Relaxed structures from a DFT study of a (001) superlattice of rutile TiO2 and HfO2; 1 and 3 cation planes in turn, stress-free

They can include metastable forms, forms that only their symmetry keeps from distorting, and reference structures, such as a clean host or a free molecule. Many lattices were held, and may come from another functional. Learned potentials proposed many of the starting structures, and made any amorphous part.

A crystal, started in the rutile structure (Hf3TiO8), relaxed in PBEsol with the lattice free:
{"group": "Cmmm", "cell": {"a": 6.741, "b": 6.749, "c": 6.296}, "sites": [["Hf", "2b", 0, 0.5, 0], ["Hf", "4k", 0, 0, 0.2546], ["O", "4g", 0.1946, 0, 0], ["O", "4h", 0.2049, 0, 0.5], ["O", "8n", 0, 0.3093, 0.2621], ["Ti", "2c", 0, 0.5, 0.5]]}

A crystal, started in the rutile structure (Hf3TiO8), relaxed in r2SCAN+rVV10 with the lattice free:
{"group": "Cmmm", "cell": {"a": 6.728, "b": 6.74, "c": 6.308}, "sites": [["Hf", "2b", 0, 0.5, 0], ["Hf", "4k", 0, 0, 0.2545], ["O", "4g", 0.1945, 0, 0], ["O", "4h", 0.2051, 0, 0.5], ["O", "8n", 0, 0.3091, 0.2618], ["Ti", "2c", 0, 0.5, 0.5]]}

A crystal, started in the rutile structure (Hf3TiO8), relaxed in LDA with the lattice free:
{"group": "Cmmm", "cell": {"a": 6.691, "b": 6.696, "c": 6.257}, "sites": [["Hf", "2b", 0, 0.5, 0], ["Hf", "4k", 0, 0, 0.2546], ["O", "4g", 0.1946, 0, 0], ["O", "4h", 0.2055, 0, 0.5], ["O", "8n", 0, 0.3092, 0.2623], ["Ti", "2c", 0, 0.5, 0.5]]}
